Relaxed point defects in Dy5Si2BO13 (P21/m)

Each is one defect in a periodic cell, named by the atoms that it adds and removes. Nearby atoms may have rearranged, and its site needn't be the most stable one. Unless it was free, the lattice is the bulk crystal's, which may come from another functional.

One interstitial Si atom (B6Dy30O78Si13, charge +4), loosely relaxed in r2SCAN:
127
Lattice="-9.1554 -6.7213 -0.0571 4.5052 -6.7213 -7.9761 4.6501 -6.7213 8.0333" pbc="T T T"
Si 4.017 -6.847 -7.349
O -2.457 -13.069 -5.962
O -2.589 -10.467 -5.957
O 3.894 -7.037 -5.672
O 1.56 -8.286 -5.553
Dy 0.008 -10.131 -5.367
O 3.881 -9.634 -5.312
Si -2.628 -11.775 -4.972
Si 3.047 -8.315 -4.923
O 1.523 -5.189 -4.817
O 1.54 -11.869 -4.749
O -0.955 -15.147 -4.213
O -1.214 -11.757 -4.166
O -3.947 -11.819 -4.046
O -0.787 -8.391 -4.045
O -3.518 -15.003 -3.761
O -3.466 -8.308 -3.79
O 3.002 -8.15 -3.317
Si 1.498 -5.066 -3.17
Si 1.488 -11.831 -3.125
Si -2.053 -15.105 -3.037
Si -2.037 -8.345 -3.023
O 0.726 -3.676 -2.86
O 0.717 -10.446 -2.737
O 0.637 -13.085 -2.557
Dy -4.592 -10.038 -2.55
O 0.626 -6.291 -2.59
Dy 4.446 -10.023 -2.527
O 2.971 -5.035 -2.5
Dy -4.592 -13.405 -2.37
O 2.963 -11.845 -2.433
Dy -4.547 -6.672 -2.356
O -2.13 -16.419 -2.101
O -1.986 -13.866 -1.984
O -2.044 -9.641 -2.041
O -2.064 -7.054 -2.024
Dy -7.953 -8.427 -1.924
Dy 7.811 -11.754 -1.784
Dy -1.188 -11.73 -1.784
Dy 1.135 -8.386 -1.806
Dy -1.201 -4.959 -1.752
Dy 1.033 -15.19 -1.723
O 4.59 -14.969 -1.191
O -3.683 -11.69 -1.246
O 5.366 -11.667 -1.196
O -3.695 -4.834 -1.195
O -4.267 -8.444 -1.011
O 4.85 -8.455 -0.945
O -6.341 -9.611 -0.848
O 2.789 -9.643 -0.776
O 2.794 -16.414 -0.69
O -6.256 -7.177 -0.724
O 2.819 -7.211 -0.683
O 2.427 -14.106 -0.316
B -5.568 -8.427 -0.304
B 3.437 -15.167 -0.237
B 3.54 -8.461 -0.236
Dy 2.267 -5.05 -0.06
Dy -2.268 -15.059 0.031
O 0.049 -11.799 0.026
Dy 2.22 -11.83 -0.016
Dy -2.244 -8.394 0.026
O -0.03 -8.401 0.022
Dy -6.745 -5.065 -0.048
O 0.07 -4.901 -0.001
O -0.145 -15.602 0.097
Dy 6.271 -15.328 0.063
B 5.408 -11.406 0.141
O 7.159 -13.317 0.237
B -3.544 -11.729 0.209
O 0.249 -1.446 0.165
B -3.506 -5.015 0.265
O 0.162 -18.834 0.351
O -2.761 -6.242 0.634
O -2.825 -12.962 0.66
O 6.393 -10.587 0.715
O -2.794 -10.549 0.74
O -2.745 -3.868 0.839
O -4.853 -11.748 0.906
O 4.404 -11.834 0.997
O -4.802 -5.021 0.995
O 4.066 -15.215 1.114
O -5.401 -8.483 1.141
O 3.703 -8.513 1.21
Dy 1.197 -15.104 1.765
Dy -1.176 -11.749 1.829
Dy 1.191 -8.47 1.811
Dy -1.075 -5.026 1.849
Dy -1.166 -18.08 2.046
O 2.042 -10.567 1.998
Dy -7.611 -8.499 1.986
O 2.157 -3.842 1.982
O 2.086 -6.396 2.075
O 2.189 -13.111 2.154
O -0.672 -13.879 2.338
O -2.966 -15.172 2.443
Dy -4.493 -10.136 2.445
O -2.986 -8.373 2.425
Dy -4.547 -6.734 2.42
Dy 4.561 -6.746 2.392
Dy 4.487 -13.467 2.629
Dy 4.539 -10.071 2.635
O -0.743 -9.717 2.724
O -0.628 -7.097 2.786
Si 2.054 -5.08 3.033
O -0.672 -16.345 3.055
Si 1.967 -11.784 3.084
Si -1.524 -14.96 3.169
Si -1.554 -8.387 3.164
O -3.029 -11.948 3.295
O 3.468 -5.044 3.82
O 3.386 -11.685 3.889
O 3.884 -8.352 3.94
O 0.736 -4.928 3.944
O 0.664 -11.817 4.016
O 1.229 -8.707 4.193
O -1.59 -14.712 4.756
O -1.659 -8.374 4.783
Si -3.1 -11.846 4.922
Si 2.631 -8.349 4.952
Dy 0.053 -6.71 5.179
O -3.894 -10.492 5.356
Dy -0.181 -10.089 5.388
O 2.29 -6.883 5.543
O -3.958 -13.042 5.625
O -1.605 -11.81 5.567
O 2.864 -9.393 6.19

One interstitial B atom (B7Dy30O78Si12, charge +3), loosely relaxed in r2SCAN:
127
Lattice="-9.1554 -6.7213 -0.0571 4.5052 -6.7213 -7.9761 4.6501 -6.7213 8.0333" pbc="T T T"
Dy 2.25 -8.432 -7.945
O -2.567 -13.053 -6.008
O -2.533 -10.474 -5.935
Dy 0.011 -10.097 -5.447
O 1.578 -8.396 -5.44
O 3.879 -9.735 -5.272
O 3.876 -7.09 -5.219
Si -2.584 -11.79 -4.989
Si 3.062 -8.424 -4.796
O 1.5 -5.074 -4.801
O 1.593 -12.014 -4.656
O -1.146 -11.855 -4.212
O -0.63 -15.049 -3.963
O -0.724 -8.314 -4.005
O -3.351 -15.127 -3.869
O -3.781 -11.767 -3.925
O -3.436 -8.291 -3.825
O 3.043 -8.456 -3.153
Si 1.507 -4.973 -3.183
Si 1.54 -11.715 -3.06
Si -1.946 -15.099 -3.046
Si -2.015 -8.358 -3.041
O 0.675 -10.338 -2.919
O 0.672 -3.655 -2.757
Dy -4.567 -13.425 -2.613
Dy -4.591 -10.062 -2.561
Dy 4.728 -10.113 -2.619
O 0.708 -6.234 -2.555
O 2.997 -5.007 -2.538
Dy 4.588 -13.448 -2.358
O 3.023 -11.621 -2.364
Dy -4.61 -6.704 -2.447
O 0.733 -12.841 -2.197
O -2.055 -16.391 -2.052
O -2.135 -9.708 -2.125
Dy 1.125 -8.291 -2.081
O -2.112 -13.833 -2.03
Dy -1.33 -11.767 -1.923
Dy -8.025 -8.379 -1.861
O -2.019 -7.146 -1.948
Dy 1.165 -15.115 -1.838
Dy -1.199 -5.03 -1.805
Dy 7.984 -11.768 -1.71
O -3.754 -11.779 -1.228
O 5.509 -11.727 -1.199
O -3.737 -5 -1.192
O 4.882 -15.193 -0.96
O 4.772 -8.47 -0.973
O -4.34 -8.43 -1.021
O 2.802 -16.355 -0.725
O 2.879 -13.971 -0.702
O -6.407 -9.608 -0.748
O -6.367 -7.187 -0.732
O 2.805 -7.184 -0.728
O 1.842 -9.822 -0.437
B -5.639 -8.416 -0.287
B 3.596 -15.202 -0.221
B 0.509 -9.996 -0.173
B 3.732 -8.044 -0.152
O -0.176 -8.802 -0.104
O 0.072 -18.48 0.019
Dy -2.209 -15.136 0.039
O -0.018 -15.045 -0.006
Dy 2.333 -11.99 -0.003
O -0.015 -11.259 0.017
O 0.045 -5.077 -0.009
Dy 2.244 -4.995 -0.043
O -0.061 -1.681 0.019
Dy -2.416 -8.395 0.055
B -3.573 -11.781 0.218
B 5.652 -11.74 0.252
B -3.56 -5.011 0.251
O -2.775 -12.981 0.675
O 6.362 -12.98 0.737
O -2.849 -10.562 0.713
O -2.843 -6.256 0.705
O 6.396 -10.552 0.754
O -2.772 -3.838 0.768
O 4.313 -11.737 0.937
O -4.861 -11.82 0.955
O -4.846 -4.996 0.99
O 3.772 -15.176 1.227
O -5.428 -8.431 1.159
O 3.737 -8.367 1.177
Dy -7.937 -8.409 1.712
Dy 1.18 -15.165 1.831
Dy -1.129 -5.085 1.821
Dy -1.235 -11.789 1.899
Dy 8.036 -11.78 1.876
Dy 1.309 -8.401 1.937
O 2.004 -13.037 1.986
O 2.127 -6.357 2.026
O 2.068 -3.782 2.031
O 2.163 -10.464 2.174
O -0.635 -7.25 2.332
Dy 4.644 -13.466 2.426
Dy -4.572 -10.088 2.423
O -2.958 -8.454 2.426
Dy -4.526 -6.74 2.368
O -2.985 -15.149 2.494
Dy -4.527 -13.433 2.526
Dy 4.615 -10.111 2.533
O -0.705 -13.846 2.569
O -0.659 -16.452 2.704
O -0.657 -9.794 2.77
Si 2.023 -5.076 3.022
Si 2.039 -11.808 3.082
Si -1.472 -8.42 3.087
Si -1.499 -15.132 3.157
O -3.015 -11.749 3.218
O 3.492 -11.907 3.803
O 3.434 -5.027 3.826
O 3.77 -8.395 3.868
O 0.735 -5.143 3.987
O 0.812 -11.818 4.107
O 1.161 -8.359 4.234
O -1.52 -8.233 4.703
O -1.502 -15.079 4.778
Si -3.027 -11.766 4.848
Si 2.615 -8.394 4.98
O -3.859 -13.085 5.286
O -3.83 -10.472 5.379
O -1.541 -11.782 5.489
Dy 0.029 -10.096 5.492
O 2.591 -9.693 5.955
O 2.587 -7.125 5.996
Dy -2.226 -11.753 7.96

One interstitial B atom (B7Dy30O78Si12, charge +2, atomic moments summing to 0.7 μB), loosely relaxed in r2SCAN:
127
Lattice="-9.1554 -6.7213 -0.0571 4.5052 -6.7213 -7.9761 4.6501 -6.7213 8.0333" pbc="T T T"
O -2.541 -13.064 -6.03
O -2.554 -10.484 -5.935
O 1.581 -8.414 -5.461
Dy 0.011 -10.102 -5.418
O 3.886 -7.155 -5.373
O 3.882 -9.787 -5.228
Si -2.592 -11.808 -4.998
Si 3.073 -8.44 -4.825
O 1.518 -5.178 -4.781
O 1.623 -12.076 -4.652
O -1.161 -11.869 -4.208
O -3.84 -11.823 -3.99
O -0.734 -8.297 -4.023
O -3.337 -15.072 -3.876
O -0.619 -15.003 -3.949
O -3.462 -8.21 -3.897
O 3.085 -8.403 -3.187
Si 1.51 -5.017 -3.165
Si 1.559 -11.721 -3.069
Si -2.05 -8.349 -3.092
Si -1.938 -15.055 -3.041
O 0.721 -10.325 -3.001
O 0.69 -3.652 -2.854
Dy 4.75 -10.102 -2.683
Dy -4.552 -13.411 -2.552
Dy -4.588 -10.057 -2.638
O 3.004 -5.005 -2.527
Dy -4.583 -6.702 -2.408
O 0.727 -6.228 -2.433
Dy 4.605 -13.42 -2.292
O 3.021 -11.56 -2.329
O -2.271 -9.771 -2.326
O 0.742 -12.811 -2.178
O -2.037 -16.371 -2.079
O -2.104 -13.801 -2.009
Dy 1.148 -8.336 -2.036
O -2.114 -7.153 -1.977
Dy 1.173 -15.068 -1.855
Dy -1.307 -11.7 -1.881
Dy -8.024 -8.382 -1.88
Dy -1.162 -18.475 -1.768
Dy -1.223 -5.057 -1.788
O -3.749 -11.748 -1.219
O 5.54 -11.669 -1.2
O -3.722 -4.97 -1.183
O -4.353 -8.475 -1.028
O 4.8 -8.519 -0.983
O 4.88 -15.193 -0.949
O 2.79 -16.333 -0.765
O 2.877 -13.936 -0.655
O -6.448 -9.609 -0.734
O -6.359 -7.2 -0.705
O 2.894 -7.166 -0.728
O -0.418 -8.901 -0.564
O 1.756 -9.677 -0.256
B -5.641 -8.444 -0.282
B 3.586 -15.193 -0.223
B 3.777 -8.069 -0.153
O 0.075 -18.438 0.022
O -0.02 -15.078 -0.033
Dy 2.297 -11.894 -0.004
O -0.026 -11.306 0
O 0.034 -5.033 0.004
Dy 2.246 -5.011 -0.047
Dy -2.236 -1.712 0.029
O -0.051 -1.707 -0.008
Dy -2.201 -15.119 0.052
B 0.363 -9.908 0.057
Dy -2.433 -8.39 0.077
B -3.571 -11.764 0.23
B 5.662 -11.708 0.256
B -3.551 -4.988 0.261
O -2.8 -12.98 0.68
O 6.363 -12.969 0.715
O -2.823 -10.561 0.738
O -2.847 -6.249 0.701
O 6.418 -10.542 0.793
O -2.748 -3.842 0.791
O 4.323 -11.706 0.935
O -4.86 -11.78 0.964
O -4.843 -4.976 0.991
O 3.754 -15.213 1.226
O -5.404 -8.466 1.165
O 3.789 -8.389 1.177
Dy -7.922 -8.418 1.68
Dy -1.104 -18.511 1.83
Dy 1.201 -15.154 1.791
Dy -1.115 -5.15 1.828
Dy -1.199 -11.74 1.912
Dy 1.403 -8.495 1.926
O 2.02 -13.025 1.97
O 2.106 -6.35 1.967
O 2.07 -3.779 2.069
O -0.634 -7.435 2.158
O 2.261 -10.481 2.288
Dy 4.635 -13.484 2.373
O -2.98 -8.46 2.445
Dy -4.539 -6.742 2.363
O -2.98 -15.149 2.507
O -0.71 -13.855 2.471
Dy -4.521 -13.437 2.483
Dy -4.558 -10.101 2.486
Dy 4.651 -10.134 2.597
O -0.66 -16.453 2.752
Si 2.016 -5.109 3.009
Si -1.487 -15.103 3.149
Si 2.08 -11.857 3.124
Si -1.5 -8.415 3.13
O -3.014 -11.848 3.223
O -0.844 -9.902 3.18
O 3.526 -12.01 3.846
O 3.418 -5.082 3.833
O 3.776 -8.365 3.879
O 0.71 -5.2 3.958
O 0.84 -11.853 4.131
O 1.154 -8.347 4.252
O -1.555 -7.945 4.686
O -1.491 -15.013 4.769
Si -3.009 -11.77 4.85
Si 2.614 -8.382 4.987
O -3.806 -10.426 5.272
O -3.856 -13.044 5.387
O -1.538 -11.791 5.527
Dy 0.016 -10.091 5.461
O 2.62 -9.69 5.951
O 2.586 -7.117 6.012
Dy -2.225 -11.755 7.955

O in place of one Dy atom (B6Dy29O79Si12, charge +1, atomic moments summing to 1.7 μB), loosely relaxed in r2SCAN:
126
Lattice="-9.1554 -6.7213 -0.0571 4.5052 -6.7213 -7.9761 4.6501 -6.7213 8.0333" pbc="T T T"
Dy 2.361 -8.245 -7.926
O -2.603 -13.076 -6.046
O -2.641 -10.52 -5.968
O 3.718 -7.24 -5.696
O 1.526 -8.591 -5.623
Dy -0.143 -10.117 -5.286
Si -2.724 -11.832 -4.999
O 3.939 -9.697 -4.927
Si 2.975 -8.423 -4.858
O 1.385 -11.823 -4.819
O 1.531 -5.255 -4.671
O -1.332 -11.819 -4.154
O -4.038 -11.856 -4.068
O -0.763 -15.066 -4.033
O -0.706 -8.263 -3.972
O -3.44 -14.938 -3.793
O -3.405 -8.409 -3.8
O 2.845 -8.06 -3.27
Si 1.514 -11.739 -3.216
Si 1.468 -5.042 -3.061
Si -2.011 -15.039 -3.025
Si -1.991 -8.345 -3.001
O 0.696 -10.37 -2.803
O 0.649 -3.66 -2.782
Dy 4.541 -10.065 -2.636
O 0.682 -12.961 -2.521
O 2.971 -11.719 -2.489
Dy -4.619 -10.087 -2.544
Dy -4.625 -6.748 -2.506
Dy -4.608 -13.419 -2.4
O 2.951 -4.999 -2.386
Dy 4.569 -13.395 -2.297
O 0.637 -6.181 -2.249
O -2.081 -16.368 -2.084
O -2.035 -13.81 -1.959
O -1.974 -9.633 -2.007
O -2.117 -7.08 -1.977
Dy -7.988 -8.379 -1.88
Dy -1.345 -4.991 -1.92
Dy 1.156 -15.063 -1.838
Dy -1.158 -11.732 -1.766
Dy 7.943 -11.708 -1.798
Dy 1.154 -8.353 -1.832
O -3.696 -11.702 -1.234
O -3.794 -5.004 -1.181
O 5.422 -11.654 -1.127
O -4.316 -8.479 -1.031
O 4.822 -8.46 -0.992
O 4.883 -15.182 -0.861
O 2.772 -16.327 -0.758
O -6.386 -9.618 -0.756
O 2.843 -13.906 -0.652
O 2.709 -9.58 -0.708
O -6.297 -7.172 -0.745
O 2.819 -7.183 -0.636
B -5.603 -8.432 -0.27
B 3.552 -15.174 -0.192
B 3.554 -8.443 -0.229
Dy 2.186 -18.475 -0.047
O -0.014 -18.44 -0.01
Dy -2.272 -15.133 0.022
O -0.044 -15.1 -0.012
Dy 2.253 -11.745 -0.049
O 0.068 -11.635 0.031
Dy 2.352 -5.04 0.013
O 0.008 -1.835 -0.032
O -0.063 -8.552 0.123
Dy -2.348 -8.432 0.074
B -3.886 -5.414 0.13
O -0.029 -5.152 0.066
B -3.52 -11.739 0.215
B 5.579 -11.683 0.301
O -1.867 -3.993 0.405
O -3.211 -6.479 0.62
O -2.801 -12.976 0.668
O 6.306 -12.939 0.744
O -2.768 -10.558 0.721
O -4.833 -11.731 0.922
O 6.343 -10.525 0.852
O 4.28 -11.711 1.028
O -4.856 -4.867 0.968
O -0.829 -4.561 1.029
O -5.427 -8.459 1.169
O 3.774 -8.473 1.211
O 3.648 -15.213 1.263
Dy 1.19 -15.142 1.792
Dy -1.144 -11.776 1.832
Dy 1.158 -1.75 1.843
Dy 8 -11.767 1.901
Dy 1.354 -8.425 1.871
O 2.057 -13.055 2.026
O 2.141 -6.351 2.037
O 2.1 -10.49 2.145
O -0.642 -7.43 2.141
O 2.053 -3.803 2.07
Dy 4.591 -13.484 2.366
Dy -4.55 -13.443 2.389
O -2.965 -15.097 2.507
Dy -4.562 -10.095 2.508
O -2.984 -8.475 2.503
Dy -4.564 -6.732 2.462
Dy 4.652 -10.104 2.582
O -0.677 -16.413 2.66
O -0.642 -13.804 2.672
O -0.732 -9.907 3.014
Si 2.067 -11.818 3.078
Si -1.476 -8.462 3.105
Si 2.014 -5.093 3.071
Si -1.482 -15.102 3.155
O -3.01 -11.861 3.198
O -5.66 -11.789 3.727
O 3.532 -11.871 3.798
O 3.823 -8.34 3.932
O 0.943 -11.816 4.22
O 1.164 -8.248 4.209
O 0.922 -5.139 4.226
O -1.484 -8.109 4.694
O -1.491 -15.105 4.779
Si -3.005 -11.757 4.816
Si 2.601 -8.337 4.97
O -3.797 -10.404 5.244
O -3.819 -13.006 5.454
O -1.516 -11.76 5.469
Dy -0.001 -10.032 5.455
O 2.484 -9.674 5.884
O 2.618 -7.11 6.052

O in place of one Dy atom (B6Dy29O79Si12, charge -1), loosely relaxed in r2SCAN:
126
Lattice="-9.1554 -6.7213 -0.0571 4.5052 -6.7213 -7.9761 4.6501 -6.7213 8.0333" pbc="T T T"
Dy 2.276 -8.369 -7.929
O -2.489 -10.44 -6.085
O -2.638 -12.997 -6.032
Dy -0.101 -10.068 -5.675
O 1.51 -8.42 -5.561
O 3.839 -9.697 -5.482
O 3.792 -7.161 -5.476
Si -2.699 -11.702 -5.038
Si 3.004 -8.435 -4.873
O 1.484 -11.595 -4.802
O 1.569 -4.989 -4.728
O -1.281 -11.758 -4.223
O -4.06 -11.514 -4.224
O -0.803 -8.489 -4.092
O -0.666 -15.216 -4.002
O -3.319 -15.212 -3.888
O -3.476 -8.461 -3.864
O -6.1 -8.699 -3.262
O 2.904 -8.599 -3.279
Si 1.527 -11.684 -3.181
Si -2.054 -8.502 -3.079
Si 1.481 -5.034 -3.099
Si -1.966 -15.138 -3.02
O 0.742 -13.052 -2.808
O 0.631 -6.383 -2.746
Dy -4.638 -6.778 -2.584
O 0.557 -3.768 -2.648
Dy 4.544 -13.388 -2.457
O 3.004 -11.683 -2.521
O 0.679 -10.493 -2.484
Dy 4.597 -9.926 -2.471
Dy -4.616 -10.254 -2.439
O 2.852 -4.976 -2.276
O -2.165 -9.803 -2.089
O -2.073 -7.207 -2.079
O -2.148 -16.403 -1.956
Dy 1.114 -15.082 -1.874
O -1.714 -13.959 -1.935
Dy 1.139 -1.724 -1.869
Dy -1.108 -11.825 -1.802
Dy 1.157 -8.371 -1.848
Dy -1.243 -5.072 -1.838
O -4.427 -13.367 -1.691
Dy 7.915 -11.755 -1.695
O -3.726 -5.118 -1.27
O -3.618 -12.09 -1.165
O 5.398 -11.752 -1.145
O 4.866 -15.055 -0.95
O -4.335 -8.441 -1.038
O 4.844 -7.839 -0.898
O 2.81 -13.846 -0.777
O -6.362 -7.174 -0.846
O 2.832 -16.283 -0.716
O -6.407 -9.589 -0.665
O 3.1 -9.559 -0.707
B 3.554 -15.048 -0.261
B -5.632 -8.373 -0.307
O 2.413 -7.323 -0.314
Dy 2.308 -11.713 -0.062
O -0.114 -8.507 -0.069
B 3.448 -8.281 -0.076
O -0.045 -1.682 -0.089
O 0.018 -18.54 0.017
O 0.07 -15.039 0.007
O 0.089 -11.829 0.023
Dy -2.287 -8.44 -0.011
O 0.025 -5.111 -0.043
Dy 2.232 -5.058 0.001
Dy -2.084 -15.158 0.103
B -3.565 -5.09 0.176
B -3.505 -11.942 0.348
B 5.594 -11.749 0.297
O -2.797 -10.669 0.553
O -2.835 -3.843 0.618
O -2.801 -6.271 0.685
O 6.368 -12.941 0.767
O 6.319 -10.517 0.753
O -2.738 -13.062 0.886
O -4.865 -5.091 0.897
O -4.828 -11.874 0.957
O 4.302 -11.778 1.049
O 3.699 -15.015 1.193
O -5.429 -8.304 1.15
O 3.849 -8.362 1.282
Dy -7.987 -8.371 1.716
Dy 1.158 -8.31 1.723
Dy 1.259 -15.089 1.796
Dy -1.176 -5.02 1.759
Dy -1.099 -18.486 1.881
Dy -1.073 -11.751 1.855
O 1.997 -12.975 2.007
O 2.083 -10.401 2.004
O 2.102 -3.752 2.014
O 2.088 -6.311 2.183
O -0.723 -16.234 2.277
Dy -4.617 -10.053 2.349
O -2.979 -8.409 2.401
Dy 4.643 -13.426 2.547
Dy 4.618 -10.075 2.523
O -0.672 -9.648 2.505
Dy -4.561 -6.699 2.478
O -3.007 -15.116 2.632
Dy -4.522 -13.431 2.618
O -0.705 -7.058 2.637
O -0.746 -13.708 2.946
Si 2.002 -11.691 3.009
Si -1.504 -8.398 3.099
Si 2.029 -4.974 3.099
Si -1.487 -15.134 3.177
O -2.995 -11.51 3.213
O 3.429 -11.755 3.786
O -5.688 -11.639 3.807
O 0.764 -11.673 4.03
O 3.835 -8.434 3.997
O 0.786 -4.942 4.108
O 1.149 -8.387 4.218
O -1.538 -8.453 4.719
Si -3.01 -11.719 4.825
Si 2.58 -8.41 4.986
O -3.776 -13.13 5.103
O -1.524 -11.757 5.481
O -3.827 -10.547 5.586
Dy 0.058 -10.064 5.589
O 2.506 -9.699 5.985
O 2.575 -7.107 5.971
Dy -2.278 -11.732 7.891

O in place of one Dy atom (B6Dy29O79Si12, charge -3), loosely relaxed in r2SCAN:
126
Lattice="-9.1554 -6.7213 -0.0571 4.5052 -6.7213 -7.9761 4.6501 -6.7213 8.0333" pbc="T T T"
Dy 2.311 -8.356 -7.946
O -2.483 -13.124 -5.815
O -2.462 -10.369 -5.719
Dy -0.101 -10.099 -5.574
O 1.538 -8.413 -5.501
O 3.833 -7.134 -5.405
O 3.839 -9.738 -5.231
Si -2.549 -11.775 -4.939
O 1.529 -11.826 -4.762
Si 3.016 -8.407 -4.827
O 1.513 -5.057 -4.772
O -1.094 -11.809 -4.171
O -0.759 -15.102 -4.071
O -0.748 -8.347 -4.043
O -3.794 -11.795 -3.905
O -3.446 -15.121 -3.804
O -3.452 -8.322 -3.772
O 3.002 -8.332 -3.205
Si -1.997 -15.101 -3.058
Si 1.505 -11.773 -3.146
Si 1.504 -5.016 -3.149
Si -2.002 -8.37 -3.04
O 0.708 -3.693 -2.662
O 0.718 -10.447 -2.633
O 0.692 -6.295 -2.579
Dy -4.565 -13.434 -2.479
O 0.73 -13.031 -2.484
O 3.007 -11.732 -2.514
Dy -4.564 -10.081 -2.52
Dy 4.564 -10.068 -2.473
O 3.005 -5.048 -2.531
Dy 4.571 -13.436 -2.407
Dy -4.635 -6.707 -2.344
O -2.045 -16.386 -2.052
O -2.037 -9.69 -2.075
O -2.067 -13.827 -2.041
O -1.998 -7.127 -1.984
Dy -1.152 -18.478 -1.89
Dy 1.183 -15.181 -1.797
Dy -1.166 -11.761 -1.797
Dy 1.147 -8.38 -1.834
Dy -7.953 -8.333 -1.824
Dy -1.18 -5.017 -1.766
O -3.724 -11.757 -1.198
O 5.434 -11.728 -1.154
O -3.647 -5.017 -1.223
O -4.22 -8.474 -0.974
O 4.879 -8.413 -0.956
O 4.92 -15.083 -0.923
O 2.839 -16.2 -0.78
O -6.259 -9.731 -0.805
O -6.295 -7.343 -0.791
O 2.893 -13.811 -0.717
O 2.814 -9.604 -0.725
O 2.837 -7.182 -0.708
B 3.577 -15.073 -0.253
B -5.563 -8.498 -0.304
B 3.573 -8.407 -0.24
O -0.17 -19.315 -0.051
Dy 2.225 -11.752 -0.063
O -0.088 -17.794 -0.048
Dy -2.217 -15.139 0.036
O -0.027 -15.045 -0.007
O 0.029 -11.71 0.022
Dy -2.192 -8.41 0.048
O 0.017 -8.43 -0.004
O 0.079 -5.079 0.002
Dy 2.275 -5.054 -0.043
O -0.009 -1.844 0.013
B -3.535 -11.764 0.241
B -3.501 -5.012 0.235
B 5.557 -11.738 0.294
O -2.791 -12.995 0.692
O -2.768 -10.566 0.708
O -2.732 -6.252 0.665
O -2.682 -3.807 0.663
O 6.246 -12.973 0.796
O 6.289 -10.53 0.803
O -4.835 -11.764 0.973
O 4.245 -11.721 0.993
O -4.746 -4.992 0.959
O 3.72 -15.096 1.205
O -5.421 -8.499 1.153
O 3.744 -8.411 1.2
Dy -7.923 -8.337 1.726
Dy 1.223 -15.189 1.788
Dy -1.113 -11.779 1.847
Dy 7.989 -11.779 1.824
Dy 1.211 -8.417 1.812
Dy -1.119 -5.023 1.808
O 2.064 -13.058 2.037
O 2.09 -6.34 2.042
O 2.017 -3.766 2.018
O 2.06 -10.49 2.056
Dy -4.614 -6.7 2.298
Dy -4.532 -13.443 2.45
O -2.96 -8.378 2.445
O -2.963 -15.142 2.499
Dy 4.584 -13.44 2.452
Dy -4.498 -10.084 2.481
Dy 4.595 -10.087 2.5
O -0.669 -13.869 2.555
O -0.687 -9.685 2.596
O -0.64 -7.104 2.561
O -0.653 -16.458 2.658
Si 2.022 -5.041 3.023
Si -1.467 -15.141 3.144
O -2.994 -11.798 3.148
Si 2.016 -11.783 3.059
Si -1.48 -8.372 3.119
O -5.692 -11.741 3.714
O 3.467 -11.776 3.808
O 3.797 -8.399 3.895
O 0.792 -11.778 4.081
O 0.818 -5.062 4.082
O 1.152 -8.43 4.24
O -1.511 -8.326 4.732
O -1.482 -15.127 4.759
Si -2.967 -11.778 4.791
Si 2.606 -8.409 4.968
O -3.828 -13.084 5.218
O -3.805 -10.444 5.178
O -1.461 -11.78 5.309
Dy -0.014 -10.096 5.653
O 2.573 -7.105 5.949
O 2.621 -9.663 5.996
